Relaxed crystal structures

Tl4HgTe3 (I4/mcm), relaxed in r2SCAN+rVV10:
{"group": "I4/mcm", "cell": {"a": 8.944, "c": 12.263}, "sites": [["Tl", "16l", 0.1465, 0.6465, 0.1597], ["Hg", "4c", 0, 0, 0], ["Te", "4a", 0, 0, 0.25], ["Te", "8h", 0.3394, 0.8394, 0]]}

Tl4CdTe3 (I4/mcm), relaxed in r2SCAN+rVV10:
{"group": "I4/mcm", "cell": {"a": 8.81, "c": 12.614}, "sites": [["Tl", "16l", 0.1455, 0.6455, 0.1612], ["Cd", "4c", 0, 0, 0], ["Te", "4a", 0, 0, 0.25], ["Te", "8h", 0.3351, 0.8351, 0]]}

Tl4AgTe2I (I4/mcm), relaxed in r2SCAN+rVV10:
{"group": "I4/mcm", "cell": {"a": 8.691, "c": 13.433}, "sites": [["Tl", "16l", 0.1416, 0.6416, 0.152], ["Ag", "4c", 0, 0, 0], ["I", "4a", 0, 0, 0.25], ["Te", "8h", 0.3315, 0.8315, 0]]}

Tl4AuTe2I (I4/mcm), relaxed in r2SCAN:
{"group": "I4/mcm", "cell": {"a": 8.319, "c": 15.623}, "sites": [["Tl", "16l", 0.1423, 0.6423, 0.1427], ["Au", "4c", 0, 0, 0], ["I", "4a", 0, 0, 0.25], ["Te", "8h", 0.3236, 0.8236, 0]]}

Tl4AuTe2I (I4/mcm), no spin, relaxed in r2SCAN+rVV10:
{"group": "I4/mcm", "cell": {"a": 8.299, "c": 14.971}, "sites": [["Tl", "16l", 0.1417, 0.6417, 0.1468], ["Au", "4c", 0, 0, 0], ["I", "4a", 0, 0, 0.25], ["Te", "8h", 0.3246, 0.8246, 0]]}

Tl5Te3 (I4/mcm), relaxed in r2SCAN+rVV10:
{"group": "I4/mcm", "cell": {"a": 8.941, "c": 12.768}, "sites": [["Tl", "16l", 0.1478, 0.6478, 0.1586], ["Tl", "4c", 0, 0, 0], ["Te", "4a", 0, 0, 0.25], ["Te", "8h", 0.3409, 0.8409, 0]]}
